Relaxed crystal structures

LiF (Pm-3n), relaxed in r2SCAN:
{"group": "Pm-3n", "cell": {"a": 5.264}, "sites": [["Li", "6c", 0.25, 0, 0.5], ["F", "6d", 0.25, 0.5, 0]]}
